Relaxed structures from a DFT study of the midpoint of the slip by 1/6[11-2] on (111) in a random fcc Al0.917Ge0.083 alloy

They can include metastable forms and reference structures, such as a clean host or a free molecule. Learned potentials proposed many of the starting structures, and made any amorphous part.

The alloy (Al66Ge6), relaxed in r2SCAN with the slip held at 50% of its length:
72
Lattice="8.5027 -4.909 0 0 9.8181 0 -0.7086 0.4091 13.9936" pbc="T T T"
Al 4.95 -1.219 1.293
Al 7.782 -1.223 1.311
Al 0.703 1.246 1.3
Al 3.528 1.234 1.286
Al 6.366 1.215 1.292
Al 2.111 3.687 1.288
Al 4.958 3.678 1.289
Ge 7.807 3.673 1.258
Al 0.723 6.126 1.294
Al 3.567 6.124 1.313
Al 6.377 6.128 1.306
Al 2.134 8.585 1.275
Al 7.794 -2.862 3.625
Al 4.938 -2.831 3.625
Al 3.531 -0.397 3.614
Al 6.379 -0.412 3.622
Al 2.121 2.043 3.606
Al 4.965 2.021 3.597
Al 7.794 2.041 3.617
Al 0.705 4.5 3.619
Al 3.507 4.513 3.603
Al 2.112 6.971 3.609
Al 0.699 9.412 3.614
Ge 6.297 4.512 3.744
Al 6.372 -2.046 5.938
Al 2.11 0.401 5.932
Al 4.958 0.39 5.933
Al 7.79 0.417 5.926
Al 0.693 2.88 5.932
Ge 3.539 2.878 5.931
Al 2.108 5.346 5.923
Al 0.703 7.78 5.914
Al 3.533 7.772 5.93
Al 7.803 -4.48 5.954
Al 6.384 2.842 5.962
Al 4.95 5.341 5.973
Al 2.137 -1.225 8.244
Al 4.953 -1.238 8.25
Al 7.783 -1.226 8.235
Al 2.135 3.693 8.244
Al 0.705 6.144 8.227
Al 6.372 -3.669 8.257
Al 3.551 1.218 8.265
Al 6.366 1.206 8.255
Al 0.733 1.268 8.252
Al 4.968 3.683 8.274
Ge 7.807 3.702 8.258
Al 3.535 6.127 8.255
Ge 0.728 4.504 10.547
Al 2.143 6.964 10.539
Al 7.797 -2.88 10.563
Al 0.727 -0.395 10.562
Al 3.545 -0.413 10.565
Al 6.358 -0.425 10.57
Al 2.149 2.045 10.563
Al 4.968 2.043 10.57
Al 7.778 2.034 10.556
Al 3.57 4.501 10.57
Al 6.386 4.499 10.584
Al 4.962 6.948 10.569
Ge 0.735 7.715 12.833
Al 3.566 -2.051 12.894
Al 6.399 -2.064 12.9
Al 2.144 0.423 12.879
Al 4.961 0.406 12.884
Al 7.772 0.379 12.909
Al 0.717 2.855 12.892
Al 3.557 2.867 12.889
Al 6.378 2.862 12.881
Al 2.147 5.308 12.908
Al 4.962 5.326 12.876
Al 7.814 5.305 12.887

The alloy (Al66Ge6), relaxed in r2SCAN with the slip held at 50% of its length:
72
Lattice="8.5027 -4.909 0 0 9.8181 0 0 -0.8182 14.0014" pbc="T T T"
Al 7.074 -4.057 1.183
Al 2.866 -1.642 1.197
Al 5.668 -1.63 1.202
Al 1.419 0.801 1.184
Al 4.259 0.83 1.198
Al 7.093 0.798 1.194
Al 0.009 3.261 1.203
Al 2.828 3.255 1.189
Al 5.658 3.275 1.211
Ge 8.475 3.287 1.181
Al 1.415 5.722 1.24
Al 4.241 5.718 1.209
Al 8.498 -4.07 3.593
Al 4.244 -1.622 3.611
Al 7.083 -1.635 3.602
Al 2.815 0.811 3.573
Al 5.665 0.811 3.585
Al 8.498 0.798 3.623
Al 1.418 3.283 3.602
Al 4.206 3.291 3.589
Al 5.663 5.733 3.594
Al 2.828 5.756 3.611
Al 1.398 8.189 3.582
Ge 7.028 3.255 3.697
Al 7.083 -3.273 5.925
Al 2.817 -0.821 5.924
Al 5.67 -0.836 5.925
Al 8.499 -0.815 5.924
Al 1.403 1.649 5.915
Ge 4.232 1.649 5.947
Al 2.816 4.12 5.92
Al 4.251 6.544 5.925
Al 1.413 6.558 5.906
Al 0.011 9.025 5.927
Al 7.086 1.615 5.957
Al 5.662 4.107 5.959
Al 5.665 -2.469 8.24
Al 8.494 -2.456 8.224
Al 1.441 0.041 8.242
Al 7.076 -0.024 8.247
Al 2.835 2.468 8.249
Al 1.414 4.917 8.214
Al 4.245 4.899 8.243
Al 7.083 4.922 8.248
Ge 0.011 7.389 8.236
Al 2.851 7.369 8.232
Al 4.257 -0.012 8.258
Al 5.671 2.457 8.267
Al 8.489 0.816 10.539
Al 2.852 5.731 10.522
Al 1.431 8.195 10.547
Al 4.255 -1.644 10.56
Al 7.072 -1.645 10.563
Al 0.004 0.807 10.552
Al 2.855 0.809 10.564
Al 5.677 0.813 10.56
Ge 1.43 3.285 10.571
Al 4.278 3.27 10.573
Al 7.094 3.272 10.575
Al 5.673 5.716 10.558
Ge 1.455 6.49 12.809
Al 7.102 -3.272 12.868
Al 2.845 -0.821 12.871
Al 5.667 -0.818 12.879
Al 8.488 -0.827 12.901
Al 1.421 1.624 12.883
Al 4.255 1.631 12.875
Al 7.071 1.632 12.864
Al 2.867 4.071 12.903
Al 5.686 4.086 12.882
Al 4.289 6.532 12.873
Al 0.006 9.004 12.857

The alloy (Al66Ge6), relaxed in r2SCAN with the slip held at 50% of its length:
72
Lattice="8.5027 -4.909 0 0 9.8181 0 0.7086 0.4091 13.9938" pbc="T T T"
Al 5.68 -1.625 1.185
Al 8.506 -1.638 1.197
Al 1.414 0.815 1.186
Al 4.246 0.818 1.186
Al 7.082 0.816 1.189
Al 2.827 3.261 1.186
Al 5.634 3.274 1.171
Ge 8.5 3.258 1.174
Al 1.435 5.704 1.194
Al 4.252 5.729 1.192
Al 7.069 5.752 1.18
Al 2.863 8.181 1.198
Al 8.492 -3.272 3.514
Al 4.25 -0.805 3.516
Al 7.082 -0.818 3.507
Al 2.806 1.622 3.496
Al 5.662 1.644 3.51
Al 8.502 1.618 3.526
Al 1.408 4.09 3.51
Al 4.223 4.089 3.506
Ge 7.062 4.127 3.519
Al 2.819 6.558 3.501
Al 5.633 6.569 3.522
Al 1.405 8.995 3.534
Al 4.956 -2.048 5.92
Al 7.785 -2.044 5.909
Al 0.727 0.436 5.928
Al 3.529 0.401 5.91
Al 6.379 0.393 5.904
Al 2.113 2.882 5.898
Ge 4.921 2.863 5.942
Al 7.792 2.875 5.904
Al 0.699 5.326 5.912
Al 3.534 5.345 5.894
Al 6.387 5.322 5.929
Al 2.12 7.771 5.901
Al 7.792 -3.665 8.243
Al 3.557 -1.229 8.228
Al 6.367 -1.239 8.238
Al 4.966 1.21 8.248
Al 7.781 1.215 8.223
Al 2.148 1.269 8.24
Al 0.693 3.684 8.213
Al 3.543 3.693 8.237
Al 2.123 6.14 8.212
Al 4.958 6.12 8.23
Al 6.386 3.681 8.251
Ge 0.729 8.621 8.251
Al 6.382 -2.874 10.548
Al 2.143 -0.394 10.538
Al 7.779 -0.416 10.548
Al 0.714 2.033 10.545
Al 6.383 2.042 10.546
Al 0.69 6.951 10.53
Al 3.567 6.959 10.517
Al 4.96 -0.415 10.555
Al 3.56 2.035 10.555
Ge 2.14 4.509 10.554
Al 4.99 4.496 10.554
Al 7.803 4.498 10.57
Al 0.716 0.41 12.848
Ge 2.166 7.72 12.794
Al 4.996 -2.054 12.864
Al 7.812 -2.045 12.861
Al 3.546 0.405 12.87
Al 6.377 0.412 12.866
Al 2.127 2.852 12.882
Al 4.959 2.856 12.861
Al 7.781 2.86 12.852
Al 0.694 5.31 12.884
Al 3.582 5.293 12.885
Al 6.397 5.312 12.868

The alloy (Al66Ge6), relaxed in r2SCAN with the slip held at 50% of its length:
72
Lattice="8.5027 -4.909 0 0 9.8181 0 -0.7086 0.4091 13.9976" pbc="T T T"
Al 7.07 -4.073 1.172
Al 2.859 -1.64 1.18
Al 5.675 -1.623 1.175
Al 1.415 0.814 1.177
Al 4.249 0.823 1.172
Al 7.086 0.816 1.179
Al 0.001 3.266 1.184
Al 2.828 3.262 1.174
Al 5.638 3.276 1.163
Al 1.433 5.702 1.19
Al 4.253 5.732 1.177
Ge -0.004 8.173 1.187
Al 5.641 -3.237 3.491
Al 1.41 -0.814 3.499
Al 4.244 -0.799 3.489
Al 7.086 -0.823 3.5
Al -0.006 1.632 3.499
Al 2.827 1.633 3.479
Al 5.675 1.623 3.476
Al 1.41 4.082 3.488
Al 4.215 4.116 3.471
Al -0.002 6.525 3.511
Al 2.819 6.561 3.485
Ge 7.021 4.102 3.554
Al 7.085 -2.464 5.822
Al 4.23 -2.434 5.805
Al 2.814 -0.006 5.807
Al 5.676 -0.007 5.825
Al 1.419 2.453 5.816
Ge 4.279 2.478 5.785
Al -0.001 4.895 5.817
Al 2.809 4.92 5.803
Al 5.627 4.966 5.834
Al 1.414 7.365 5.792
Al -0.011 9.821 5.849
Al 7.099 2.445 5.864
Al 6.375 -3.675 8.23
Al 2.127 -1.218 8.196
Al 4.948 -1.233 8.213
Al 7.794 -1.234 8.215
Al 3.562 1.233 8.204
Al 0.74 1.271 8.227
Al 2.117 3.705 8.221
Al 4.961 3.67 8.226
Ge 7.771 3.708 8.236
Al 3.548 6.123 8.198
Al 0.71 6.154 8.188
Al 6.391 1.18 8.251
Al 7.795 -2.883 10.546
Al 0.726 -0.394 10.525
Al 3.545 -0.409 10.534
Al 2.151 2.042 10.543
Al 4.965 2.043 10.541
Al 7.785 2.038 10.529
Al 3.571 4.5 10.542
Al 4.963 6.946 10.538
Al 2.151 6.962 10.5
Al 6.359 -0.427 10.552
Ge 0.719 4.512 10.585
Al 6.382 4.495 10.563
Al 7.799 -4.503 12.848
Al 6.365 2.858 12.844
Ge 0.75 7.724 12.793
Al 3.58 -2.053 12.853
Al 6.392 -2.05 12.86
Al 2.13 0.407 12.855
Al 4.957 0.408 12.855
Al 7.778 0.401 12.884
Al 0.712 2.852 12.873
Al 3.544 2.858 12.857
Al 2.165 5.298 12.88
Al 4.978 5.313 12.858

The alloy (Al66Ge6), relaxed in r2SCAN with the slip held at 50% of its length:
72
Lattice="8.5027 -4.909 0 0 9.8181 0 0 -0.8182 13.9956" pbc="T T T"
Al 7.076 -4.071 1.161
Al 2.858 -1.639 1.174
Al 5.672 -1.622 1.172
Al 1.413 0.812 1.166
Al 4.242 0.82 1.161
Al 7.081 0.816 1.172
Al 0.002 3.271 1.177
Al 2.828 3.262 1.173
Al 5.642 3.275 1.158
Ge 8.502 3.263 1.154
Al 1.433 5.699 1.187
Al 4.258 5.732 1.169
Al 8.5 -3.269 3.486
Al 5.649 -3.246 3.487
Al 1.413 -0.813 3.499
Al 4.243 -0.803 3.485
Al 7.087 -0.815 3.492
Al 2.819 1.629 3.47
Al 5.665 1.62 3.464
Al 1.41 4.086 3.492
Al 4.211 4.112 3.468
Ge 7.023 4.097 3.549
Al 0.002 6.535 3.496
Al 2.82 6.558 3.48
Al 4.249 -2.456 5.79
Al 7.088 -2.454 5.805
Al 0.007 0.02 5.808
Al 2.823 -0.004 5.803
Al 5.666 -0.015 5.804
Al 8.497 0.007 5.805
Al 7.082 2.436 5.816
Al 1.399 2.468 5.814
Ge 4.234 2.468 5.775
Al 2.816 4.931 5.797
Al 5.667 4.931 5.829
Al 1.415 7.371 5.773
Al 7.099 -4.073 8.14
Al 2.872 -1.644 8.098
Al 5.672 -1.649 8.118
Al 1.434 0.815 8.119
Al 7.064 0.809 8.13
Al 0.003 3.285 8.147
Al 5.654 3.275 8.134
Al 4.254 5.716 8.112
Al 1.411 5.762 8.103
Ge 0.008 8.192 8.093
Al 4.248 0.819 8.154
Al 2.821 3.284 8.153
Al 4.243 -1.639 10.522
Al 7.047 -1.638 10.537
Al 2.834 0.808 10.533
Al 5.67 0.813 10.533
Al 8.495 0.791 10.508
Al 0.012 0.853 10.538
Al 4.296 3.258 10.543
Al 7.116 3.269 10.517
Al 2.863 5.721 10.482
Al 5.684 5.707 10.513
Al 1.416 8.178 10.482
Ge 1.435 3.304 10.575
Al 2.83 -0.827 12.841
Al 7.071 1.632 12.829
Al 5.699 4.087 12.848
Ge 1.465 6.492 12.807
Al 4.294 6.535 12.839
Al 0.006 9.002 12.82
Al 7.1 -3.272 12.85
Al 5.656 -0.815 12.853
Al 8.481 -0.826 12.878
Al 1.421 1.624 12.875
Al 4.247 1.627 12.854
Al 2.881 4.071 12.871

The alloy (Al66Ge6), relaxed in r2SCAN with the slip held at 50% of its length:
72
Lattice="8.5027 -4.909 0 0 9.8181 0 0.7086 0.4091 13.9992" pbc="T T T"
Al 4.252 0.814 1.15
Al 7.09 0.816 1.145
Al 5.637 3.265 1.136
Al 5.674 -1.622 1.162
Al 8.506 -1.635 1.153
Al 1.415 0.823 1.161
Al 2.826 3.256 1.162
Ge 8.49 3.284 1.176
Al 1.435 5.697 1.172
Al 4.257 5.724 1.165
Al 7.067 5.744 1.162
Al 2.859 8.18 1.177
Al 5.671 1.619 3.449
Al 8.497 -3.267 3.475
Al 4.243 -0.802 3.483
Al 7.088 -0.817 3.47
Al 2.824 1.633 3.461
Al 8.502 1.624 3.491
Al 1.412 4.085 3.48
Al 4.217 4.106 3.457
Ge 7.017 4.094 3.548
Al 2.82 6.56 3.473
Al 5.64 6.575 3.48
Al 1.415 9.009 3.489
Al 7.078 -2.457 5.786
Al 2.823 -0.004 5.801
Al 5.672 -0.016 5.793
Al 8.496 0.003 5.789
Al 7.088 2.44 5.809
Al 1.402 2.463 5.79
Ge 4.253 2.469 5.792
Al 2.818 4.933 5.783
Al 5.656 4.932 5.829
Al 8.508 4.931 5.802
Al 1.413 7.373 5.771
Al 4.239 7.365 5.8
Al 5.663 -1.649 8.111
Al 8.491 -1.642 8.086
Al 1.442 0.849 8.117
Al 4.264 0.811 8.124
Al 7.075 0.797 8.101
Al 2.847 3.275 8.104
Al 5.677 3.282 8.133
Ge 8.516 3.3 8.083
Al 1.414 5.733 8.081
Al 4.236 5.722 8.118
Al 7.073 5.747 8.117
Al 2.848 8.185 8.118
Al 8.507 -3.282 10.425
Al 4.282 -0.81 10.429
Al 7.09 -0.833 10.431
Al 2.863 1.608 10.448
Al 8.483 1.643 10.395
Al 5.689 1.651 10.428
Ge 1.44 4.071 10.395
Al 4.26 4.09 10.445
Al 7.094 4.108 10.437
Al 2.823 6.548 10.432
Al 5.65 6.54 10.446
Al 1.432 8.999 10.453
Al 4.984 -2.05 12.842
Al 0.705 0.435 12.825
Al 3.536 0.393 12.845
Al 6.391 0.407 12.818
Al 4.956 2.84 12.828
Al 2.124 2.866 12.831
Al 7.809 2.862 12.799
Al 0.718 5.308 12.812
Al 6.394 5.299 12.838
Ge 2.155 7.734 12.829
Al 7.788 -2.056 12.851
Al 3.592 5.293 12.858
